Relaxed crystal structures

Cu6TaO8 (I422), relaxed in r2SCAN:
{"group": "I422", "cell": {"a": 6.443, "c": 9.178}, "sites": [["Cu", "4c", 0, 0.5, 0], ["Cu", "8j", 0.267, 0.767, 0.25], ["Ta", "2a", 0, 0, 0], ["O", "16k", 0.0208, 0.2701, 0.8661]]}

Ag3BiCu3O8 (R-3m), relaxed in r2SCAN:
{"group": "R-3m", "cell": {"a": 6.652, "c": 17.972}, "sites": [["Bi", "3a", 0, 0, 0], ["Cu", "9e", 0.5, 0, 0], ["Ag", "9d", 0.5, 0, 0.5], ["O", "6c", 0, 0, 0.1206], ["O", "18h", 0.8032, 0.1968, 0.0318]]}

BiCu6O8 (R-3), relaxed in r2SCAN:
{"group": "R-3", "cell": {"a": 7.647, "c": 9.929}, "sites": [["Bi", "3a", 0, 0, 0], ["Cu", "18f", 0.0173, 0.2628, 0.2505], ["O", "6c", 0, 0, 0.2336], ["O", "18f", 0.0006, 0.5088, 0.2565]]}

Ag2BiCu4O8 (I4/mmm), relaxed in r2SCAN:
{"group": "I4/mmm", "cell": {"a": 6.876, "c": 9.143}, "sites": [["Bi", "2a", 0, 0, 0], ["Ag", "4c", 0, 0.5, 0], ["Cu", "8f", 0.25, 0.25, 0.25], ["O", "16n", 0, 0.2732, 0.1588]]}

Li2BiCu4O8 (I4/mmm), relaxed in r2SCAN:
{"group": "I4/mmm", "cell": {"a": 6.531, "c": 9.04}, "sites": [["Bi", "2a", 0, 0, 0], ["Li", "4c", 0, 0.5, 0], ["Cu", "8f", 0.25, 0.25, 0.25], ["O", "16n", 0, 0.2776, 0.1473]]}

Cu4Zn2InO8 (I4/mmm), relaxed in r2SCAN:
{"group": "I4/mmm", "cell": {"a": 6.577, "c": 9.069}, "sites": [["In", "2a", 0, 0, 0], ["Zn", "4c", 0, 0.5, 0], ["Cu", "8f", 0.25, 0.25, 0.25], ["O", "16n", 0, 0.2789, 0.1471]]}

Ag3BiCu3O8 (C2/m), relaxed in r2SCAN:
{"group": "I2/m", "cell": {"a": 6.839, "b": 9.655, "c": 6.843, "beta": 93.23}, "sites": [["Bi", "2a", 0, 0, 0], ["Cu", "2d", 0.5, 0, 0], ["Ag", "2c", 0, 0, 0.5], ["Cu", "4e", 0.25, 0.25, 0.25], ["Ag", "4f", 0.75, 0.25, 0.25], ["O", "8j", 0.0201, 0.1486, 0.2746], ["O", "8j", 0.2986, 0.1381, 0.0214]]}

Ag2BiCu4O8 (C2/m), relaxed in r2SCAN:
{"group": "C2/m", "cell": {"a": 12.182, "b": 6.324, "c": 6.865, "beta": 124.89}, "sites": [["Cu", "2a", 0, 0, 0], ["Ag", "4e", 0.25, 0.25, 0], ["Bi", "2c", 0, 0, 0.5], ["Cu", "2d", 0, 0.5, 0.5], ["Cu", "4f", 0.25, 0.25, 0.5], ["O", "4i", 0.1037, 0, 0.8813], ["O", "4i", 0.1581, 0, 0.3332], ["O", "8j", 0.1252, 0.2795, 0.5731]]}

Ag2BiCu4O8 (P2/m), relaxed in r2SCAN:
{"group": "P2/m", "cell": {"a": 6.436, "b": 5.547, "c": 6.346, "beta": 121.66}, "sites": [["Cu", "1a", 0, 0, 0], ["Cu", "1b", 0, 0.5, 0], ["Cu", "2j", 0.5, 0.2534, 0], ["Bi", "1c", 0, 0, 0.5], ["Ag", "2l", 0.5, 0.2559, 0.5], ["O", "4o", 0.0765, 0.2387, 0.2309], ["O", "2m", 0.5742, 0, 0.2231], ["O", "2n", 0.5542, 0.5, 0.214]]}

Ag2BiCu4O8 (Cmmm), relaxed in r2SCAN:
{"group": "Cmmm", "cell": {"a": 6.45, "b": 10.886, "c": 5.533}, "sites": [["Ag", "4k", 0, 0, 0.2511], ["Bi", "2b", 0.5, 0, 0], ["Cu", "4e", 0.25, 0.25, 0], ["Cu", "4f", 0.25, 0.25, 0.5], ["O", "16r", 0.2405, 0.3659, 0.2396]]}
